Relaxed surfaces of FeNi3Co3 (I4mm)

Miller indices refer to the conventional cell with roughly a = 2.5 Å, c = 24.5 Å. A slab's termination, or an adsorbate's site, needn't be the most stable one. Unless it was free, the lattice is the bulk crystal's, which may come from another functional.

A (107) slab (18 Co, 6 Fe and 18 Ni atoms, net moment 63.9 μB), relaxed in r2SCAN with the first 14 atoms held:
42
Lattice="2.4824 0 0 -1.2412 15.0465 0 0 0 24.3162" pbc="T T F"
Ni 0 1.4 11.123
Fe 1.241 3.587 11.15
Co 0 10.027 11.144
Co 1.241 12.168 11.138
Co 0 14.307 11.13
Ni 0 5.76 11.166
Ni 1.241 7.9 11.16
Fe 1.241 2.154 13.177
Ni 0 4.326 13.193
Ni 1.241 6.467 13.186
Co 0 8.594 13.171
Co 1.241 10.734 13.164
Co 0 12.873 13.157
Ni 1.241 15.013 13.15
Ni 0 4.27 7.106
Fe 1.241 6.473 7.097
Ni 1.241 10.754 7.126
Co 0 12.872 7.146
Co 1.241 15.024 7.123
Co 1.241 2.134 7.162
Ni 0 8.622 7.159
Co 1.241 0.691 9.071
Ni 0 2.826 9.102
Fe 1.241 5.009 9.115
Ni 0 7.18 9.131
Ni 1.241 9.328 9.141
Co 0 11.467 9.091
Co 1.241 13.604 9.087
Fe 1.241 0.73 15.206
Ni 0 2.894 15.214
Ni 1.241 5.038 15.204
Co 0 7.152 15.228
Co 1.241 9.297 15.209
Co 0 11.428 15.216
Ni 1.241 13.586 15.186
Co 0 5.744 17.148
Ni 0 1.472 17.214
Ni 1.241 3.606 17.2
Co 1.241 7.884 17.166
Co 0 10.023 17.162
Ni 1.241 12.154 17.174
Fe 0 14.325 17.222

A (105) slab (15 Co, 5 Fe and 15 Ni atoms, net moment 53.3 μB), relaxed in r2SCAN with the first 13 atoms held:
35
Lattice="2.4824 0 0 -1.2412 13.7631 0 0 0 24.897" pbc="T T F"
Co 0 2.897 10.53
Co 1.241 0.781 10.851
Ni 1.241 12.442 11.18
Ni 0 10.326 11.501
Fe 1.241 8.175 11.805
Ni 0 6.008 12.101
Co 1.241 3.892 12.423
Co 0 1.778 12.745
Co 0 13.425 13.067
Ni 1.241 11.323 13.396
Ni 0 9.207 13.717
Fe 1.241 7.056 14.021
Ni 0 4.889 14.317
Ni 0 12.49 7.168
Fe 1.241 10.403 7.396
Ni 0 8.233 7.712
Co 1.241 6.135 8.082
Co 0 4.009 8.363
Co 1.241 1.9 8.692
Ni 1.241 13.582 8.932
Ni 0 11.442 9.292
Fe 1.241 9.277 9.586
Ni 0 7.116 9.894
Co 1.241 4.996 10.188
Co 1.241 2.772 14.662
Co 0 0.668 14.974
Co 0 12.323 15.288
Ni 1.241 10.193 15.586
Ni 0 8.044 15.968
Fe 1.241 5.929 16.254
Ni 0 3.778 16.495
Co 1.241 1.676 16.801
Co 1.241 13.333 17.117
Co 0 11.223 17.383
Ni 1.241 9.178 17.722

A (001) slab (3 Co, 1 Fe and 3 Ni atoms, net moment 10.7 μB), relaxed in r2SCAN with the first 3 atoms held:
7
Lattice="2.4824 0 0 0 2.4824 0 0 0 24.6806" pbc="T T F"
Co 0 0 10.541
Co 1.241 1.241 12.283
Ni 0 0 14.027
Ni 0 0 7.103
Co 1.241 1.241 8.761
Fe 1.241 1.241 15.842
Ni 0 0 17.552

A (103) slab (15 Co, 5 Fe and 15 Ni atoms, net moment 53.3 μB), relaxed in r2SCAN with the first 13 atoms held:
35
Lattice="2.4824 0 0 -1.2412 12.8365 0 0 0 25.6938" pbc="T T F"
Co 1.241 2.517 10.81
Ni 0 7.882 11.139
Ni 0 0.504 11.497
Co 1.241 5.853 11.821
Ni 0 11.312 12.179
Co 0 3.826 12.504
Fe 1.241 9.245 12.849
Co 1.241 1.797 13.186
Ni 0 7.162 13.515
Ni 1.241 12.621 13.872
Co 1.241 5.133 14.197
Ni 0 10.592 14.554
Co 0 3.106 14.879
Co 1.241 7.214 7.224
Ni 0 12.715 7.534
Co 0 5.228 7.824
Fe 1.241 10.695 8.086
Co 1.241 3.219 8.485
Ni 0 8.648 8.721
Ni 0 1.229 9.098
Co 1.241 6.59 9.432
Ni 0 12.021 9.805
Co 0 4.534 10.117
Fe 1.241 9.958 10.483
Fe 1.241 8.535 15.221
Co 1.241 1.096 15.565
Ni 0 6.454 15.879
Ni 1.241 11.884 16.227
Co 1.241 4.407 16.588
Ni 0 9.835 16.973
Co 0 2.415 17.213
Fe 1.241 7.796 17.603
Co 1.241 0.377 17.818
Ni 0 5.757 18.159
Ni 1.241 11.256 18.504
